Relaxed structures from a DFT study of gaseous SiMe2I; name: iododimethylsilicon

They can include metastable forms and fragments. An ion may have rearranged or come apart. Learned potentials proposed many of the starting structures.

The neutral form of SiMe2I (2 C, 6 H, 1 I and 1 Si atoms, doublet), relaxed in ωB97X-D3(BJ):
10
pbc="F F F"
Si -0.021 -0.64 0.581
C 0.877 -0.771 -1.059
H 0.165 -0.966 -1.866
H 1.397 0.169 -1.272
H 1.614 -1.576 -1.041
C -1.233 0.79 0.584
H -0.705 1.723 0.364
H -1.721 0.891 1.555
H -2.001 0.636 -0.18
I 1.628 -0.256 2.334

The cation of SiMe2I (2 C, 6 H, 1 I and 1 Si atoms, charge +1, singlet), relaxed in ωB97X-D3(BJ):
10
pbc="F F F"
Si 0.126 -0.248 0.535
C -1.467 0.607 0.283
H -1.323 1.665 0.539
H -1.774 0.554 -0.765
H -2.247 0.208 0.932
C 1.348 -0.388 -0.813
H 1.45 0.579 -1.316
H 2.319 -0.734 -0.459
H 0.963 -1.099 -1.555
I 0.605 -1.143 2.619

The anion of SiMe2I (2 C, 6 H, 1 I and 1 Si atoms, charge -1, singlet), relaxed in ωB97X-D3(BJ):
10
pbc="F F F"
Si 0.953 -0.414 0.534
C 0.712 0.227 -1.276
H -0.072 0.988 -1.357
H 1.641 0.641 -1.68
H 0.43 -0.63 -1.904
C -0.92 -0.648 0.958
H -1.07 -0.811 2.03
H -1.537 0.203 0.647
H -1.277 -1.546 0.433
I 1.141 1.991 1.614
